Relaxed point defects in Ge3N4 (P63/m)

Each is one defect in a periodic cell, named by the atoms that it adds and removes. Nearby atoms may have rearranged, and its site needn't be the most stable one. Unless it was free, the lattice is the bulk crystal's, which may come from another functional.

N in place of one Ge atom (Ge35N49, charge -2, atomic moments summing to 0.7 μB), loosely relaxed in r2SCAN:
84
Lattice="8.0433 0 -6.1605 -4.0217 6.9657 -6.1605 4.0217 6.9657 6.1605" pbc="T T T"
N 5.07 4.824 -8.505
N 1.488 7.089 -8.465
N 5.349 8.972 -8.483
N 6.572 2.684 -7.01
Ge 1.472 8.149 -6.961
Ge 4.455 4.03 -6.939
N 2.64 4.721 -6.939
N 6.736 6.709 -6.895
N -1.517 6.859 -6.907
Ge 6.29 8.526 -6.935
N 2.903 9.312 -6.944
N 6.608 11.766 -6.929
N 8.261 4.452 -5.44
N 0.034 4.671 -5.442
N 5.087 4.79 -5.379
Ge 1.807 5.262 -5.394
Ge 6.726 5.596 -5.376
Ge -1.404 5.805 -5.402
N 1.52 7.121 -5.417
N 5.425 8.994 -5.391
Ge 3.759 9.797 -5.418
N 4.044 11.614 -5.376
Ge 5.747 12.295 -5.389
N 8.421 3.184 -4.875
N 3.849 2.224 -3.925
N 2.664 4.728 -3.866
N 6.761 6.732 -3.885
N -1.45 6.823 -3.875
Ge 1.462 8.122 -3.881
Ge 6.351 8.548 -3.868
N 2.87 9.319 -3.878
N 8.042 9.277 -3.855
Ge 8.322 11.1 -3.855
N 6.585 11.727 -3.86
Ge 5.366 1.174 -3.826
Ge 4.522 3.94 -3.819
Ge 9.497 8.151 -3.84
Ge -1.706 8.65 -3.835
N 0.021 9.274 -3.843
Ge 0.324 11.086 -3.835
N 6.259 2.708 -3.556
Ge 7.677 2.856 -2.457
N 0.032 4.671 -2.392
Ge 1.769 5.279 -2.375
N 1.282 2.065 -2.296
Ge -0.394 2.887 -2.252
N 8.071 4.644 -2.307
N 5.041 4.892 -2.294
Ge 9.768 5.32 -2.311
Ge -1.402 5.79 -2.332
Ge 6.642 5.789 -2.302
N 1.54 7.129 -2.339
N 9.609 7.147 -2.303
N 5.396 8.967 -2.34
Ge 3.736 9.797 -2.334
N 1.141 11.623 -2.282
N 4.03 11.61 -2.3
Ge 5.77 12.231 -2.282
Ge 2.597 12.771 -2.277
Ge 2.266 1.761 -0.787
N 4.028 2.328 -0.817
Ge 4.336 4.15 -0.789
N 2.628 4.836 -0.801
N 6.633 6.781 -0.754
Ge 1.416 8.133 -0.804
Ge 9.534 8.203 -0.765
Ge 6.298 8.602 -0.767
N 7.994 9.231 -0.774
N -0.048 9.25 -0.797
N 2.819 9.338 -0.808
Ge 0.273 11.066 -0.764
N 5.297 8.953 0.734
Ge 3.69 9.837 0.741
N 1.483 2.426 0.823
N 5.152 4.669 0.774
Ge 1.842 5.349 0.753
Ge 6.625 5.778 0.778
N 1.534 7.156 0.756
N 9.645 7.162 0.777
N 1.13 11.642 0.761
N 2.661 4.868 2.326
N 6.519 6.762 2.325
Ge 6.179 8.591 2.303
N 2.843 9.357 2.281

N in place of one Ge atom (Ge35N49, charge -4, atomic moments summing to 0.7 μB), loosely relaxed in r2SCAN:
84
Lattice="8.0433 0 -6.1605 -4.0217 6.9657 -6.1605 4.0217 6.9657 6.1605" pbc="T T T"
N 5.36 8.946 -8.627
N 5.097 4.775 -8.496
N 1.481 7.059 -8.477
Ge 6.254 8.562 -7.051
N 6.64 2.628 -6.958
N -1.369 6.681 -6.984
Ge 1.473 8.166 -6.993
N 2.958 9.26 -7.007
Ge 4.416 4.048 -6.933
N 2.634 4.734 -6.942
N 6.64 6.746 -6.939
N 6.64 11.819 -6.938
Ge 3.749 9.768 -5.461
N 0.073 4.592 -5.423
N 5.05 4.773 -5.372
Ge 1.81 5.258 -5.381
Ge -1.357 5.739 -5.422
Ge 6.598 5.738 -5.381
N 1.511 7.111 -5.445
N 5.458 9.056 -5.447
N 4.043 11.588 -5.377
Ge 5.74 12.277 -5.396
N 8.127 4.751 -5.189
N 8.351 3.45 -4.71
Ge -1.757 8.608 -4.128
N 3.81 2.191 -3.98
N 2.679 4.73 -3.855
N -1.383 6.735 -3.882
N 6.603 6.801 -3.865
Ge 1.41 8.124 -3.912
Ge 6.345 8.615 -3.886
N 2.909 9.217 -3.903
N -0.022 9.271 -3.898
N 8.05 9.292 -3.862
Ge 0.288 11.074 -3.853
Ge 8.347 11.101 -3.864
N 6.614 11.742 -3.87
Ge 5.321 1.145 -3.827
Ge 4.545 3.883 -3.806
Ge 9.501 8.156 -3.846
N 6.192 2.673 -3.504
Ge 7.728 2.887 -2.574
Ge 1.788 5.299 -2.365
N 1.467 7.137 -2.362
N 4.066 11.523 -2.374
N 0.075 4.622 -2.281
N 5.06 4.852 -2.293
Ge 9.774 5.367 -2.311
Ge -1.369 5.747 -2.333
Ge 6.628 5.803 -2.312
N 9.484 7.174 -2.291
N 5.43 9.008 -2.323
Ge 3.734 9.733 -2.348
N 1.193 11.501 -2.309
Ge 5.764 12.207 -2.296
Ge 2.633 12.658 -2.329
N 1.31 1.937 -2.204
Ge -0.321 2.818 -2.188
N 8.074 4.675 -2.229
N 4.005 2.298 -0.891
Ge 4.306 4.108 -0.8
N 2.712 5.029 -0.804
N 6.608 6.775 -0.754
Ge 1.39 8.122 -0.806
Ge 9.531 8.216 -0.754
N 7.994 9.245 -0.769
N -0.066 9.254 -0.825
N 2.837 9.284 -0.808
Ge 0.28 11.055 -0.785
Ge 6.306 8.594 -0.745
Ge 2.251 1.56 -0.566
N 1.15 11.604 0.744
N 5.188 4.574 0.757
Ge 1.833 5.322 0.78
Ge 6.613 5.742 0.754
N 9.603 7.141 0.772
N 1.504 7.176 0.754
N 5.303 8.892 0.766
Ge 3.705 9.772 0.758
N 1.534 3.17 1.077
N 6.535 6.702 2.309
N 2.87 9.339 2.322
N 2.81 5.175 2.373
Ge 6.162 8.525 2.367

Ge in place of one N atom (Ge37N47, charge +1), relaxed in r2SCAN:
84
Lattice="8.0433 0 -6.1605 -4.0217 6.9657 -6.1605 4.0217 6.9657 6.1605" pbc="T T T"
N 5.521 9.304 -8.516
N 5.174 4.586 -8.437
Ge 6.536 5.821 -8.391
N 1.363 7.106 -8.446
N 6.987 1.899 -6.981
N 6.201 6.933 -6.979
N 2.954 9.217 -6.963
N 6.629 11.881 -6.963
Ge 4.22 4.1 -6.928
N 2.531 4.814 -6.932
N -1.409 6.751 -6.932
Ge 1.467 8.118 -6.931
Ge 6.303 8.763 -6.945
Ge 8.044 4.643 -5.871
N 4.023 11.61 -5.531
Ge 7.773 2.421 -5.405
N 4.928 4.727 -5.371
Ge 1.707 5.309 -5.368
Ge -1.428 5.79 -5.367
Ge 6.256 5.99 -5.403
N 1.503 7.133 -5.382
N 5.483 9.245 -5.38
Ge 3.727 9.809 -5.403
Ge 5.73 12.254 -5.402
N 0.001 4.645 -5.252
N 2.934 9.216 -3.852
N 6.641 11.866 -3.851
Ge 5.38 1.111 -3.835
Ge 2.294 1.647 -3.846
N 6.973 2.022 -3.826
N 3.998 2.302 -3.848
Ge 4.247 4.104 -3.807
N 2.526 4.809 -3.788
N -1.403 6.749 -3.788
N 6.31 6.883 -3.824
Ge 1.451 8.128 -3.846
Ge 9.475 8.204 -3.808
Ge -1.652 8.591 -3.808
Ge 6.317 8.718 -3.835
N 0.033 9.277 -3.848
N 8.039 9.321 -3.849
Ge 0.371 11.069 -3.835
Ge 8.324 11.124 -3.846
N 8.045 4.643 -2.65
Ge 7.75 2.829 -2.37
N 5.3 4.501 -2.356
Ge 9.764 5.296 -2.37
Ge 6.622 5.808 -2.369
N 9.29 7.094 -2.357
N 4.023 11.61 -2.416
N 1.488 2.188 -2.276
N 1.387 7.159 -2.277
N 5.474 9.199 -2.285
Ge 3.746 9.818 -2.319
N 1.21 11.559 -2.285
Ge 5.712 12.266 -2.318
Ge 2.61 12.746 -2.319
Ge -0.263 2.749 -2.231
Ge 1.774 5.362 -2.231
N 0.001 4.644 -1.764
Ge 2.387 1.605 -0.768
N 4.066 2.31 -0.753
Ge 4.439 4.095 -0.784
N 2.905 5.098 -0.82
N 6.506 6.768 -0.802
Ge 9.371 8.042 -0.785
Ge 1.441 8.23 -0.768
Ge 6.299 8.605 -0.77
N -0.008 9.331 -0.754
N 2.905 9.334 -0.772
N 8.014 9.259 -0.754
Ge 0.281 11.143 -0.771
N 1.489 1.905 0.788
N 5.266 4.563 0.781
Ge 2.061 5.52 0.757
Ge 6.633 5.802 0.758
N 9.361 7.091 0.781
N 1.628 7.301 0.787
N 5.428 9.067 0.779
Ge 3.746 9.801 0.793
N 1.118 11.666 0.779
N 2.807 5.028 2.335
N 6.516 6.784 2.309
N 2.903 9.341 2.372

Ge in place of one N atom (Ge37N47, charge +3), relaxed in r2SCAN:
84
Lattice="8.0433 0 -6.1605 -4.0217 6.9657 -6.1605 4.0217 6.9657 6.1605" pbc="T T T"
N 5.498 9.127 -8.605
N 5.224 4.599 -8.466
N 1.494 7.114 -8.44
Ge 4.313 4.13 -6.959
N 6.452 6.855 -6.975
Ge 6.349 8.7 -7.014
N 2.961 9.215 -6.977
N 2.667 4.894 -6.902
N -1.429 6.799 -6.901
Ge 1.466 8.136 -6.914
N 6.672 11.865 -6.947
N 6.96 2.119 -6.822
Ge 7.732 0.524 -5.357
Ge 6.935 3.316 -5.392
N 5.374 4.484 -5.383
N 0.043 4.612 -5.362
N 8.021 4.737 -5.405
Ge 1.724 5.318 -5.383
Ge -1.372 5.76 -5.392
Ge 6.687 6.01 -5.401
N 1.464 7.138 -5.383
N 5.53 9.232 -5.428
Ge 3.756 9.773 -5.414
N 4.003 11.596 -5.41
Ge 5.726 12.122 -5.396
N 6.955 2.111 -3.969
Ge -1.642 8.648 -4.022
N 2.633 4.878 -3.851
N -1.475 6.796 -3.876
Ge 9.49 8.132 -3.862
Ge 6.341 8.692 -3.85
N 2.953 9.23 -3.855
N 0.059 9.306 -3.857
Ge 0.316 11.119 -3.853
Ge 8.381 11.076 -3.859
N 6.707 11.892 -3.855
Ge 5.285 1.098 -3.793
Ge 2.286 1.661 -3.783
N 3.997 2.353 -3.849
Ge 4.301 4.153 -3.806
N 6.45 6.849 -3.826
Ge 1.47 8.133 -3.845
N 8.069 9.283 -3.823
Ge 7.802 2.787 -2.375
N 8.031 4.61 -2.393
Ge -0.244 2.8 -2.256
N 0 4.624 -2.258
N 5.191 4.658 -2.299
Ge 1.715 5.303 -2.299
Ge 9.755 5.252 -2.34
Ge -1.415 5.809 -2.327
Ge 6.638 5.805 -2.308
N 1.433 7.124 -2.308
N 9.481 7.088 -2.346
N 5.492 9.172 -2.292
Ge 3.756 9.8 -2.299
N 4.058 11.609 -2.292
N 1.157 11.686 -2.327
Ge 5.771 12.249 -2.298
Ge 2.645 12.779 -2.297
N 1.445 2.084 -2.193
N 4.071 2.333 -0.79
Ge 4.326 4.144 -0.759
N 2.591 4.788 -0.767
N 6.72 6.817 -0.769
Ge 1.44 8.145 -0.782
Ge 9.34 8.063 -0.831
N 2.926 9.233 -0.757
N 0.025 9.306 -0.808
Ge 0.332 11.106 -0.79
Ge 6.313 8.628 -0.748
N 8.033 9.296 -0.711
Ge 2.364 1.673 -0.597
N 5.144 4.743 0.769
Ge 1.738 5.312 0.76
Ge 6.629 5.815 0.778
N 1.367 7.127 0.759
N 9.692 7.102 0.77
N 5.443 9.042 0.813
Ge 3.751 9.773 0.797
N 1.185 11.595 0.761
N 2.596 4.792 2.283
N 6.781 6.83 2.319
N 2.937 9.216 2.358

Ge in place of one N atom (Ge37N47, charge +5), loosely relaxed in r2SCAN:
84
Lattice="8.0433 0 -6.1605 -4.0217 6.9657 -6.1605 4.0217 6.9657 6.1605" pbc="T T T"
N 5.111 4.678 -8.468
N 1.495 7.097 -8.46
N 5.442 9.07 -8.507
Ge 4.232 4.129 -6.955
Ge 6.402 8.696 -7.008
N 2.839 9.381 -6.974
N 6.544 11.688 -6.973
N 6.874 2.325 -6.907
N 2.541 4.799 -6.935
N -1.405 6.77 -6.937
N 6.611 6.797 -6.897
Ge 1.485 8.103 -6.936
Ge 7.959 4.725 -6.033
N 4.024 11.609 -5.461
Ge 7.622 1.637 -5.377
N 5.071 4.792 -5.413
Ge 1.696 5.297 -5.389
Ge -1.416 5.786 -5.395
Ge 5.604 6.547 -5.369
N 1.621 7.131 -5.394
N 5.337 8.716 -5.412
Ge 3.728 9.786 -5.423
Ge 5.75 12.269 -5.424
N -0.001 4.644 -5.241
Ge 2.284 1.636 -3.869
N 6.871 2.239 -3.852
N 3.985 2.327 -3.893
Ge 4.263 4.125 -3.855
N 6.533 6.864 -3.855
Ge 1.465 8.121 -3.87
Ge 9.494 8.174 -3.855
Ge -1.683 8.594 -3.857
N 0.016 9.248 -3.89
N 8.073 9.314 -3.893
N 2.819 9.387 -3.88
Ge 8.319 11.134 -3.874
N 6.544 11.666 -3.882
Ge 5.36 1.159 -3.781
N 2.542 4.79 -3.831
N -1.397 6.772 -3.837
Ge 6.373 8.714 -3.776
Ge 0.345 11.022 -3.781
N 8.049 4.644 -2.557
Ge 7.77 2.847 -2.372
N 5.158 4.668 -2.354
Ge 9.743 5.301 -2.372
Ge 6.63 5.78 -2.375
N 1.437 2.099 -2.305
Ge -0.256 2.775 -2.291
Ge 1.754 5.354 -2.293
Ge -1.502 5.805 -2.306
N 9.524 7.135 -2.348
N 1.491 7.159 -2.305
N 5.404 9.093 -2.296
Ge 3.719 9.829 -2.324
N 4.022 11.609 -2.296
N 1.155 11.668 -2.297
Ge 5.716 12.234 -2.327
Ge 2.633 12.764 -2.326
N -0.006 4.653 -1.932
Ge 2.352 1.606 -0.792
Ge 4.35 4.041 -0.85
N 2.616 4.801 -0.757
N 6.708 6.782 -0.814
Ge 1.466 8.195 -0.792
Ge 9.378 8.151 -0.846
Ge 6.28 8.593 -0.773
N 2.89 9.328 -0.773
Ge 0.285 11.159 -0.775
N 4.05 2.269 -0.747
N 0.037 9.329 -0.745
N 7.988 9.292 -0.748
Ge 6.61 5.808 0.737
N 1.608 7.14 0.75
N 9.889 7.226 0.749
N 1.368 1.999 0.75
N 4.893 4.941 0.75
Ge 2.827 5.773 0.781
N 5.373 8.968 0.768
Ge 3.743 9.813 0.772
N 1.06 11.76 0.765
N 2.68 4.831 2.31
N 6.725 6.797 2.28
N 2.882 9.338 2.332

Ge in place of one N atom (Ge37N47, charge -1), loosely relaxed in r2SCAN:
84
Lattice="8.0433 0 -6.1605 -4.0217 6.9657 -6.1605 4.0217 6.9657 6.1605" pbc="T T T"
N 5.103 4.792 -8.489
N 1.582 7.136 -8.489
N 5.416 9.038 -8.431
N 6.626 2.59 -6.998
Ge 4.335 4.119 -6.951
N -1.126 6.726 -6.985
N 2.603 4.795 -6.943
N 6.642 6.806 -6.931
Ge 1.423 8.122 -6.936
Ge 6.326 8.628 -6.913
N 2.854 9.308 -6.924
N 6.629 11.799 -6.927
Ge 7.594 2.938 -5.388
N 0.063 4.599 -5.397
N 5.098 4.738 -5.388
N 8.015 4.708 -5.362
Ge 1.754 5.292 -5.393
Ge -1.324 5.781 -5.392
Ge 6.585 5.84 -5.38
N 1.567 7.13 -5.394
Ge -3.386 7.897 -5.385
N 5.432 9.045 -5.365
Ge 3.736 9.783 -5.388
N 4.039 11.593 -5.415
Ge 5.736 12.288 -5.395
N 3.951 2.302 -3.873
N 2.846 9.29 -3.857
Ge 8.357 11.125 -3.868
N 6.626 11.777 -3.875
Ge 5.41 1.195 -3.838
N 6.629 2.595 -3.778
Ge 4.322 4.1 -3.837
N 2.596 4.788 -3.843
N -1.117 6.741 -3.804
N 6.625 6.811 -3.83
Ge 1.403 8.113 -3.849
Ge 9.483 8.153 -3.845
Ge -1.739 8.546 -3.843
Ge 6.346 8.635 -3.833
N -0.021 9.277 -3.822
N 8.054 9.307 -3.831
Ge 0.273 11.084 -3.844
N 4.072 11.556 -2.39
N 1.367 1.975 -2.345
Ge -0.284 2.803 -2.285
Ge 7.743 2.831 -2.316
N 0.043 4.595 -2.251
N 8.051 4.641 -2.295
N 5.076 4.758 -2.29
Ge 1.728 5.289 -2.305
Ge 9.754 5.304 -2.303
Ge -1.364 5.757 -2.291
Ge 6.613 5.777 -2.309
N 1.561 7.131 -2.295
N 9.568 7.146 -2.307
N 5.41 9.014 -2.31
Ge 3.736 9.768 -2.327
N 1.119 11.674 -2.314
Ge 5.762 12.26 -2.322
Ge 2.657 12.706 -2.333
Ge 2.291 1.565 -0.774
N 4.008 2.302 -0.81
Ge 4.288 4.111 -0.76
N 6.639 6.774 -0.772
Ge 1.429 8.143 -0.771
Ge 9.425 8.165 -0.781
Ge 6.297 8.589 -0.773
N -0.002 9.297 -0.755
N 2.858 9.315 -0.78
N 7.979 9.285 -0.768
Ge 0.307 11.11 -0.766
N 2.561 4.774 -0.744
N 5.367 8.953 0.749
N 5.127 4.678 0.775
Ge 1.693 5.317 0.778
Ge 6.625 5.761 0.758
N 1.523 7.155 0.775
N 9.533 7.166 0.767
Ge 3.732 9.783 0.767
N 1.2 11.624 0.76
N 2.574 4.808 2.31
N 6.654 6.755 2.294
Ge 6.285 8.569 2.283
N 2.862 9.323 2.313

Ge in place of one N atom (Ge37N47, charge +2, atomic moments summing to 0.7 μB), loosely relaxed in r2SCAN:
84
Lattice="8.0433 0 -6.1605 -4.0217 6.9657 -6.1605 4.0217 6.9657 6.1605" pbc="T T T"
N 5.222 4.611 -8.465
N 1.514 7.117 -8.451
N 5.466 9.131 -8.495
Ge 4.316 4.115 -6.962
N 6.475 6.852 -6.968
Ge 6.341 8.699 -6.958
N 2.894 9.254 -6.954
N 2.668 4.884 -6.906
N -1.362 6.776 -6.925
Ge 1.415 8.136 -6.92
N 6.651 11.822 -6.944
N 6.966 2.184 -6.846
Ge 8.081 0.698 -5.372
Ge 6.946 3.337 -5.393
N 5.371 4.486 -5.384
N 0.057 4.603 -5.364
N 8.024 4.759 -5.403
Ge 1.734 5.32 -5.385
Ge -1.347 5.764 -5.392
Ge 6.678 6.014 -5.392
N 1.469 7.139 -5.384
N 5.485 9.166 -5.39
Ge 3.737 9.776 -5.4
N 4.024 11.592 -5.417
Ge 5.742 12.182 -5.391
Ge -1.76 8.643 -3.952
N 6.959 2.18 -3.944
N 4.022 2.32 -3.878
N 2.649 4.885 -3.853
N -1.406 6.783 -3.858
Ge 9.488 8.137 -3.856
Ge 0.295 11.092 -3.851
Ge 8.378 11.086 -3.859
Ge 5.365 1.104 -3.818
Ge 2.307 1.632 -3.84
Ge 4.302 4.122 -3.808
N 6.464 6.848 -3.814
Ge 1.414 8.142 -3.847
Ge 6.338 8.693 -3.835
N 2.901 9.25 -3.849
N -0.015 9.29 -3.847
N 8.066 9.287 -3.823
N 6.681 11.833 -3.847
N 8.031 4.627 -2.388
N 1.435 2.073 -2.305
Ge -0.236 2.811 -2.29
Ge 7.782 2.811 -2.332
N 0.02 4.627 -2.255
N 5.187 4.629 -2.298
Ge 1.727 5.314 -2.302
Ge 9.755 5.261 -2.327
Ge -1.398 5.802 -2.319
Ge 6.622 5.794 -2.305
N 1.437 7.133 -2.307
N 9.511 7.101 -2.335
N 5.474 9.141 -2.288
Ge 3.746 9.79 -2.306
N 4.061 11.594 -2.305
N 1.149 11.66 -2.327
Ge 5.769 12.249 -2.302
Ge 2.64 12.753 -2.307
N 4.003 2.311 -0.801
Ge 4.312 4.109 -0.759
N 2.606 4.827 -0.767
N 6.676 6.794 -0.768
Ge 1.435 8.147 -0.777
Ge 9.402 8.068 -0.806
Ge 6.329 8.611 -0.764
N 2.915 9.244 -0.759
N 0.02 9.306 -0.771
Ge 0.322 11.109 -0.783
Ge 2.26 1.651 -0.671
N 8.052 9.277 -0.735
N 5.148 4.689 0.769
Ge 1.741 5.32 0.763
Ge 6.625 5.781 0.772
N 1.383 7.135 0.765
N 9.696 7.112 0.769
N 5.455 9.042 0.777
Ge 3.763 9.767 0.784
N 1.174 11.633 0.763
N 2.598 4.819 2.291
N 6.729 6.792 2.305
N 2.912 9.25 2.336

Ge in place of one N atom (Ge37N47, charge +4, atomic moments summing to 0.7 μB), loosely relaxed in r2SCAN:
84
Lattice="8.0433 0 -6.1605 -4.0217 6.9657 -6.1605 4.0217 6.9657 6.1605" pbc="T T T"
N 5.15 4.632 -8.473
N 1.5 7.089 -8.482
N 5.48 9.094 -8.491
N 6.909 2.246 -6.958
Ge 4.3 4.073 -6.95
Ge 1.49 8.089 -6.951
Ge 6.408 8.675 -6.975
N 2.924 9.267 -6.961
N 6.583 11.716 -6.962
N 2.62 4.817 -6.932
N -1.443 6.775 -6.933
N 6.432 6.754 -6.795
N 4.03 11.601 -5.475
Ge 7.782 2.233 -5.406
N 5.171 4.743 -5.406
Ge 1.718 5.274 -5.398
Ge 7.366 5.539 -5.411
Ge -1.405 5.785 -5.385
Ge 4.936 6.702 -5.405
N 1.513 7.107 -5.406
N 5.402 8.913 -5.404
Ge 3.73 9.812 -5.409
Ge 5.746 12.252 -5.41
N 0.014 4.634 -5.332
N 6.439 6.748 -4.023
Ge 2.309 1.627 -3.869
N 6.91 2.244 -3.857
N 4.023 2.285 -3.885
Ge 4.298 4.075 -3.861
Ge 1.474 8.099 -3.871
N 0.051 9.248 -3.862
N 2.915 9.25 -3.872
N 8.101 9.287 -3.89
Ge 8.34 11.116 -3.874
N 6.591 11.692 -3.878
Ge 5.409 1.113 -3.845
N 2.613 4.838 -3.847
N -1.46 6.77 -3.82
Ge 9.536 8.18 -3.829
Ge -1.642 8.596 -3.84
Ge 6.415 8.666 -3.831
Ge 0.382 11.03 -3.824
N 8.051 4.648 -2.557
N 5.206 4.595 -2.359
Ge 6.598 5.776 -2.383
N 1.477 2.157 -2.313
Ge -0.228 2.842 -2.298
Ge 7.791 2.835 -2.343
Ge 1.718 5.311 -2.31
Ge 9.759 5.294 -2.342
Ge -1.468 5.773 -2.276
N 1.45 7.13 -2.307
N 9.472 7.111 -2.349
N 5.465 9.047 -2.333
Ge 3.769 9.787 -2.332
N 1.196 11.6 -2.302
N 4.053 11.584 -2.331
Ge 5.758 12.227 -2.324
Ge 2.643 12.745 -2.317
N 0.003 4.664 -2.092
Ge 2.387 1.63 -0.812
N 4.086 2.272 -0.777
Ge 4.396 4.052 -0.819
N 2.695 4.831 -0.816
N 6.616 6.761 -0.83
Ge 9.43 8.085 -0.797
Ge 1.478 8.183 -0.814
Ge 6.327 8.586 -0.781
N 2.953 9.241 -0.78
N 8.041 9.247 -0.775
N 0.047 9.302 -0.75
Ge 0.301 11.134 -0.78
Ge 6.62 5.791 0.738
N 1.506 2.138 0.756
N 5.061 4.774 0.753
Ge 2.441 5.623 0.754
N 1.463 7.141 0.759
N 9.618 7.122 0.754
N 5.456 9.056 0.755
Ge 3.776 9.798 0.762
N 1.132 11.659 0.76
N 2.695 4.828 2.325
N 6.627 6.773 2.292
N 2.951 9.273 2.321
